Relaxed structures: I-42d AgInSe2(101) on Fd-3m Si(110)

3 cells of AgInSe2(101) on 6 of Si(110), with [13-1] along [1-1-4]; the film is strained by +2.3% and +0.2% in the plane and −1.7% along its normal. The learned potential PET-MAD placed the film on the substrate, for up to three pairs of terminations. DFT then relaxed up to 6 Å on each side of the interface, with the rest of the substrate held and the rest of the film rigid, and the same atoms of each slab alone.

The strained slab of I-42d AgInSe2(101) alone (30 Ag, 30 In and 60 Se atoms), relaxed in r2SCAN+rVV10:
120
Lattice="3.8403 10.862 0 -11.5209 0 0 0 0 40.32" pbc="T T F"
Se -6.501 0.201 7.39
Se -1.381 3.821 7.39
Se -7.782 7.442 7.39
Se -10.394 0.524 8.311
Se -5.273 4.144 8.311
Se -0.153 7.765 8.311
In -1.117 1.686 8.678
In -7.518 5.306 8.678
In -2.397 8.927 8.678
In -5.455 1.71 9.174
In -0.335 5.33 9.174
In -6.735 8.951 9.174
Se -3.108 0.765 9.996
Se -9.508 4.385 9.996
Se -4.388 8.006 9.996
Ag -9.555 1.71 10.497
Ag -4.434 5.331 10.497
Ag 0.686 8.951 10.497
Se -7.031 1.332 11.243
Se -1.91 4.953 11.243
Se -8.311 8.574 11.243
Ag -2.11 2.381 11.851
Ag -8.511 6.002 11.851
Ag -3.39 9.623 11.851
Se 0.345 1.616 12.594
Se -6.055 5.237 12.594
Se -0.935 8.857 12.594
In -6.179 2.715 13.26
In -1.059 6.336 13.26
In -7.459 9.957 13.26
Se -3.78 1.931 13.912
Se 1.341 5.552 13.912
Se -5.06 9.172 13.912
In -10.238 3.029 14.572
In -5.118 6.65 14.572
In 0.003 10.271 14.572
Se -7.82 2.303 15.239
Se -2.699 5.924 15.239
Se 2.421 9.544 15.239
Ag -2.775 3.36 15.905
Ag 2.345 6.981 15.905
Ag -4.055 10.601 15.905
Se -0.32 2.643 16.588
Se -6.721 6.263 16.588
Se -1.6 9.884 16.588
Ag -0.454 0.09 17.271
Ag -6.854 3.711 17.271
Ag -1.734 7.332 17.271
Se -4.419 2.923 17.941
Se 0.701 6.543 17.941
Se -5.699 10.164 17.941
In -4.543 0.402 18.606
In 0.577 4.022 18.606
In -5.823 7.643 18.606
Se -8.544 3.238 19.259
Se -3.424 6.859 19.259
Se 1.697 10.479 19.259
In -8.602 0.715 19.919
In -3.482 4.336 19.919
In 1.639 7.957 19.919
Se -1.063 3.61 20.586
Se -7.464 7.231 20.586
Se -2.343 10.851 20.586
Ag -1.139 1.046 21.252
Ag -7.54 4.667 21.252
Ag -2.419 8.288 21.252
Se -10.205 0.329 21.935
Se -5.085 3.95 21.935
Se 0.036 7.57 21.935
Ag -5.218 1.397 22.617
Ag -0.098 5.018 22.617
Ag -6.498 8.639 22.617
Se -2.783 0.609 23.287
Se -9.183 4.23 23.287
Se -4.063 7.85 23.287
In -9.307 1.708 23.952
In -4.187 5.329 23.952
In 0.933 8.95 23.952
Se -6.908 0.924 24.605
Se -1.787 4.545 24.605
Se -8.188 8.165 24.605
In -1.845 2.022 25.265
In -8.246 5.643 25.265
In -3.126 9.264 25.265
Se -10.948 1.296 25.932
Se -5.828 4.917 25.932
Se -0.707 8.538 25.932
Ag -5.904 2.353 26.598
Ag -0.783 5.974 26.598
Ag -7.184 9.594 26.598
Se -3.448 1.636 27.281
Se 1.672 5.256 27.281
Se -4.729 8.877 27.281
Ag -9.983 2.704 27.963
Ag -4.862 6.325 27.963
Ag 0.258 9.945 27.963
Se -7.547 1.94 28.627
Se -2.427 5.56 28.627
Se 2.694 9.181 28.627
In -2.602 3.055 29.288
In -9.003 6.675 29.288
In -3.882 10.296 29.288
Se -0.209 2.192 29.895
Se -6.609 5.813 29.895
Se -1.489 9.433 29.895
In -6.708 3.306 30.707
In -1.588 6.927 30.707
In 3.532 10.548 30.707
Se -4.256 2.43 31.222
Se 0.864 6.051 31.222
Se -5.536 9.671 31.222
Ag -10.09 3.359 31.482
Ag -4.97 6.98 31.482
Ag 0.15 10.601 31.482
Ag -8.649 0.957 32.244
Ag -3.528 4.577 32.244
Ag 1.592 8.198 32.244
Se -7.975 3.238 32.93
Se -2.855 6.859 32.93
Se 2.265 10.479 32.93

The interface (30 Ag, 12 H, 30 In, 60 Se and 144 Si atoms), relaxed in r2SCAN+rVV10:
276
Lattice="3.8403 10.862 0 -11.5209 0 0 0 0 64" pbc="T T F"
H -7.673 2.223 7.303
H -3.832 2.223 7.303
H 0.008 2.223 7.303
H -9.589 4.58 7.302
H -5.749 4.58 7.302
H -1.909 4.58 7.302
H -7.673 7.654 7.303
H -3.832 7.654 7.303
H 0.008 7.654 7.303
H -5.749 10.011 7.302
H -1.909 10.011 7.302
H 1.932 10.011 7.302
Si -9.593 0.02 8.518
Si -5.753 0.02 8.518
Si -1.913 0.02 8.518
Si -7.672 1.355 8.519
Si -3.832 1.355 8.519
Si 0.008 1.355 8.519
Si -5.753 5.451 8.518
Si -1.913 5.451 8.518
Si 1.927 5.451 8.518
Si -7.672 6.786 8.519
Si -3.832 6.786 8.519
Si 0.008 6.786 8.519
Si -7.675 2.723 10.419
Si -3.835 2.723 10.419
Si 0.006 2.723 10.419
Si -9.594 4.077 10.417
Si -5.754 4.077 10.417
Si -1.914 4.077 10.417
Si -7.675 8.154 10.419
Si -3.835 8.154 10.419
Si 0.006 8.154 10.419
Si -5.754 9.508 10.417
Si -1.914 9.508 10.417
Si 1.927 9.508 10.417
Si -9.599 0.004 12.332
Si -5.758 0.004 12.332
Si -1.918 0.004 12.332
Si -7.677 1.359 12.331
Si -3.836 1.359 12.331
Si 0.004 1.359 12.331
Si -5.758 5.435 12.332
Si -1.918 5.435 12.332
Si 1.922 5.435 12.332
Si -7.677 6.79 12.331
Si -3.836 6.79 12.331
Si 0.004 6.79 12.331
Si -7.681 2.716 14.246
Si -3.84 2.716 14.246
Si 0 2.716 14.246
Si -9.601 4.073 14.246
Si -5.76 4.073 14.246
Si -1.92 4.073 14.246
Si -7.681 8.146 14.246
Si -3.84 8.146 14.246
Si 0 8.146 14.246
Si -5.76 9.504 14.246
Si -1.92 9.504 14.246
Si 1.92 9.504 14.246
Si -9.601 0 16.166
Si -5.76 0 16.166
Si -1.92 0 16.166
Si -7.681 1.358 16.166
Si -3.84 1.358 16.166
Si 0 1.358 16.166
Si -5.76 5.431 16.166
Si -1.92 5.431 16.166
Si 1.92 5.431 16.166
Si -7.681 6.789 16.166
Si -3.84 6.789 16.166
Si 0 6.789 16.166
Si -7.681 2.716 18.086
Si -3.84 2.716 18.086
Si 0 2.716 18.086
Si -9.601 4.073 18.086
Si -5.76 4.073 18.086
Si -1.92 4.073 18.086
Si -7.681 8.146 18.086
Si -3.84 8.146 18.086
Si 0 8.146 18.086
Si -5.76 9.504 18.086
Si -1.92 9.504 18.086
Si 1.92 9.504 18.086
Si -9.601 0 20.006
Si -5.76 0 20.006
Si -1.92 0 20.006
Si -7.681 1.358 20.006
Si -3.84 1.358 20.006
Si 0 1.358 20.006
Si -5.76 5.431 20.006
Si -1.92 5.431 20.006
Si 1.92 5.431 20.006
Si -7.681 6.789 20.006
Si -3.84 6.789 20.006
Si 0 6.789 20.006
Si -7.681 2.716 21.926
Si -3.84 2.716 21.926
Si 0 2.716 21.926
Si -9.601 4.073 21.926
Si -5.76 4.073 21.926
Si -1.92 4.073 21.926
Si -7.681 8.146 21.926
Si -3.84 8.146 21.926
Si 0 8.146 21.926
Si -5.76 9.504 21.926
Si -1.92 9.504 21.926
Si 1.92 9.504 21.926
Si -9.601 0 23.846
Si -5.76 0 23.846
Si -1.92 0 23.846
Si -7.681 1.358 23.846
Si -3.84 1.358 23.846
Si 0 1.358 23.846
Si -5.76 5.431 23.846
Si -1.92 5.431 23.846
Si 1.92 5.431 23.846
Si -7.681 6.789 23.846
Si -3.84 6.789 23.846
Si 0 6.789 23.846
Si -9.569 4.009 25.74
Si -1.91 4.003 25.714
Si -3.868 8.196 25.715
Si -0.012 8.227 25.724
Si -7.649 2.656 25.803
Si -3.846 2.658 25.806
Si 0.015 2.67 25.798
Si -5.761 4.035 25.76
Si -7.677 8.18 25.774
Si 1.932 9.545 25.787
Si -5.77 9.57 25.811
Si -1.956 9.557 25.812
Si -9.556 5.489 27.546
Si -3.846 6.73 27.509
Si -0.006 6.72 27.486
Si -5.792 5.42 27.635
Si -1.935 5.401 27.558
Si -7.649 6.859 27.711
Si -9.587 0.026 27.811
Si -1.89 0.02 27.761
Si -3.869 1.323 27.785
Si -7.661 1.39 27.848
Si 0.006 1.421 27.812
Si -1.91 10.77 27.863
Si 2.094 9.242 29.436
Si -3.912 2.947 29.51
Si -7.754 3.162 29.48
Si -9.914 4.283 29.538
Si -3.765 7.866 29.498
Si 0.168 7.905 29.489
Si -2.05 4.343 29.608
Si -5.625 9.297 29.57
Si -0.228 2.828 29.716
Si -1.856 9.21 29.713
Si -5.763 4.387 29.772
Si -7.528 7.934 29.843
Ag -3.705 5.793 30.97
Se 1.088 6.22 31.038
Ag -9.586 2.188 31.149
Ag 0.208 10.11 31.068
Ag -6.539 6.166 31.381
Se -5.086 10.488 31.547
Se -3.58 1.907 31.574
Ag -0.763 1.862 31.909
Ag -2.407 9.88 31.996
Se 2.449 10.239 32.804
Se -7.803 3.408 32.865
Se -2.637 7.087 33.023
In -5.424 2.443 33.383
In -0.347 5.94 33.374
In -6.634 9.573 33.481
Se -6.699 7.019 33.965
Se -0.339 3.437 34.089
Se -1.596 10.824 34.263
In -9.434 2.706 34.781
In -4.338 6.308 34.814
In 0.811 9.909 34.803
Se -4.455 3.787 35.409
Se 0.672 7.356 35.362
Se -9.581 0.184 35.452
Ag -2.018 3.03 36.114
Ag -8.419 6.651 36.114
Ag -3.299 10.271 36.114
Se -2.161 0.476 36.796
Se -8.561 4.097 36.796
Se -3.441 7.718 36.796
Ag -6.11 3.372 37.479
Ag -0.99 6.993 37.479
Ag -7.39 10.613 37.479
Se -6.179 0.813 38.149
Se -1.058 4.434 38.149
Se -7.459 8.055 38.149
In -3.76 0.09 38.814
In -10.161 3.711 38.814
In -5.041 7.331 38.814
Se -10.221 1.187 39.467
Se -5.101 4.807 39.467
Se 0.019 8.428 39.467
In -7.824 0.4 40.127
In -2.703 4.021 40.127
In 2.417 7.642 40.127
Se -2.825 1.499 40.794
Se -9.226 5.12 40.794
Se -4.105 8.741 40.794
Ag -0.383 0.716 41.46
Ag -6.783 4.337 41.46
Ag -1.663 7.958 41.46
Se -6.925 1.783 42.143
Se -1.805 5.404 42.143
Se -8.205 9.024 42.143
Ag -4.474 1.058 42.825
Ag 0.646 4.679 42.825
Ag -5.754 8.3 42.825
Se 0.578 2.12 43.495
Se -5.823 5.741 43.495
Se -0.702 9.362 43.495
In -8.525 1.397 44.16
In -3.404 5.017 44.16
In 1.716 8.638 44.16
Se -3.465 2.494 44.813
Se 1.656 6.114 44.813
Se -4.745 9.735 44.813
In -1.067 1.707 45.473
In -7.468 5.328 45.473
In -2.347 8.949 45.473
Se -7.589 2.806 46.14
Se -2.469 6.427 46.14
Se 2.651 10.047 46.14
Ag -5.147 2.023 46.806
Ag -0.027 5.644 46.806
Ag -6.427 9.264 46.806
Se -0.169 3.09 47.489
Se -6.569 6.711 47.489
Se -1.449 10.331 47.489
Ag -9.238 2.365 48.172
Ag -4.118 5.986 48.172
Ag 1.002 9.607 48.172
Se -4.187 3.427 48.842
Se 0.934 7.048 48.842
Se -5.467 10.668 48.842
In -1.768 2.704 49.507
In -8.169 6.324 49.507
In -3.048 9.945 49.507
Se -1.829 0.18 50.159
Se -8.229 3.8 50.159
Se -3.109 7.421 50.159
In -5.832 3.014 50.819
In -0.711 6.635 50.819
In -7.112 10.256 50.819
Se -5.953 0.492 51.487
Se -0.833 4.113 51.487
Se -7.233 7.734 51.487
Ag -9.899 3.352 52.219
Ag -4.779 6.973 52.219
Ag 0.342 10.594 52.219
Se -10.094 0.78 52.835
Se -4.973 4.4 52.835
Se 0.147 8.021 52.835
Ag -7.578 0.373 53.585
Ag -2.458 3.994 53.585
Ag 2.663 7.615 53.585
Se -2.488 1.325 54.086
Se -8.888 4.945 54.086
Se -3.768 8.566 54.086
In -0.136 0.38 54.905
In -6.537 4.001 54.905
In -1.416 7.621 54.905
In -4.476 0.399 55.396
In 0.645 4.019 55.396
In -5.756 7.64 55.396
Se -6.717 1.565 55.761
Se -1.596 5.186 55.761
Se -7.997 8.806 55.761
Se -10.616 1.888 56.694
Se -5.495 5.509 56.694
Se -0.375 9.13 56.694

The strained slab of I-42d AgInSe2(101) alone (30 Ag, 30 In and 60 Se atoms), relaxed in r2SCAN+rVV10:
120
Lattice="3.8403 10.862 0 -11.5209 0 0 0 0 40.32" pbc="T T F"
Se -4.008 2.497 7.396
Se 1.112 6.118 7.396
Se -5.288 9.739 7.395
Ag -8.433 1.149 8.057
Ag -3.311 4.77 8.058
Ag 1.809 8.39 8.058
Ag -1.886 2.348 8.823
Ag -8.286 5.969 8.823
Ag -3.167 9.59 8.824
Se -7.728 3.29 9.099
Se -2.608 6.911 9.1
Se 2.513 10.532 9.1
In -5.276 2.431 9.611
In -0.155 6.051 9.611
In -6.556 9.672 9.611
Se -0.263 3.54 10.404
Se -6.664 7.161 10.404
Se -1.543 10.782 10.404
In -9.392 2.683 11.03
In -4.271 6.304 11.029
In 0.849 9.925 11.03
Se -9.558 0.176 11.691
Se -4.438 3.797 11.691
Se 0.683 7.418 11.691
Ag -1.999 3.037 12.352
Ag -8.399 6.658 12.352
Ag -3.279 10.278 12.352
Se -2.141 0.483 13.035
Se -8.542 4.104 13.035
Se -3.421 7.725 13.035
Ag -6.09 3.379 13.718
Ag -0.97 7 13.718
Ag -7.371 10.62 13.718
Se -6.159 0.82 14.388
Se -1.039 4.441 14.388
Se -7.439 8.062 14.388
In -3.741 0.097 15.053
In -10.141 3.718 15.053
In -5.021 7.338 15.053
Se -10.202 1.194 15.705
Se -5.081 4.814 15.705
Se 0.039 8.435 15.705
In -7.804 0.408 16.365
In -2.684 4.028 16.365
In 2.437 7.649 16.365
Se -2.805 1.506 17.033
Se -9.206 5.127 17.033
Se -4.085 8.748 17.033
Ag -0.363 0.723 17.699
Ag -6.763 4.344 17.699
Ag -1.643 7.965 17.699
Se -6.905 1.79 18.381
Se -1.785 5.411 18.381
Se -8.185 9.031 18.381
Ag -4.454 1.065 19.064
Ag 0.666 4.686 19.064
Ag -5.734 8.307 19.064
Se 0.597 2.127 19.734
Se -5.803 5.748 19.734
Se -0.683 9.369 19.734
In -8.505 1.404 20.399
In -3.385 5.024 20.399
In 1.736 8.645 20.399
Se -3.445 2.501 21.052
Se 1.675 6.121 21.052
Se -4.725 9.742 21.052
In -1.048 1.714 21.712
In -7.448 5.335 21.712
In -2.328 8.956 21.712
Se -7.57 2.813 22.379
Se -2.449 6.434 22.379
Se 2.671 10.055 22.379
Ag -5.127 2.03 23.045
Ag -0.007 5.651 23.045
Ag -6.407 9.272 23.045
Se -0.149 3.097 23.728
Se -6.549 6.718 23.728
Se -1.429 10.338 23.728
Ag -9.219 2.372 24.41
Ag -4.098 5.993 24.41
Ag 1.022 9.614 24.41
Se -4.167 3.434 25.08
Se 0.953 7.055 25.08
Se -5.447 10.675 25.08
In -1.749 2.711 25.746
In -8.149 6.331 25.746
In -3.029 9.952 25.746
Se -1.809 0.187 26.398
Se -8.21 3.808 26.398
Se -3.089 7.428 26.398
In -5.812 3.021 27.058
In -0.692 6.642 27.058
In -7.092 10.263 27.058
Se -5.934 0.499 27.725
Se -0.813 4.12 27.725
Se -7.214 7.741 27.725
Ag -9.879 3.359 28.458
Ag -4.759 6.98 28.458
Ag 0.361 10.601 28.458
Se -10.074 0.787 29.073
Se -4.954 4.407 29.073
Se 0.167 8.028 29.073
Ag -7.559 0.381 29.824
Ag -2.438 4.001 29.824
Ag 2.682 7.622 29.824
Se -2.468 1.332 30.324
Se -8.869 4.952 30.324
Se -3.748 8.573 30.324
In -0.117 0.387 31.144
In -6.517 4.008 31.144
In -1.397 7.628 31.144
In -4.456 0.406 31.635
In 0.664 4.027 31.635
In -5.736 7.647 31.635
Se -6.697 1.572 32
Se -1.576 5.193 32
Se -7.977 8.813 32
Se -10.596 1.896 32.933
Se -5.475 5.516 32.933
Se -0.355 9.137 32.933
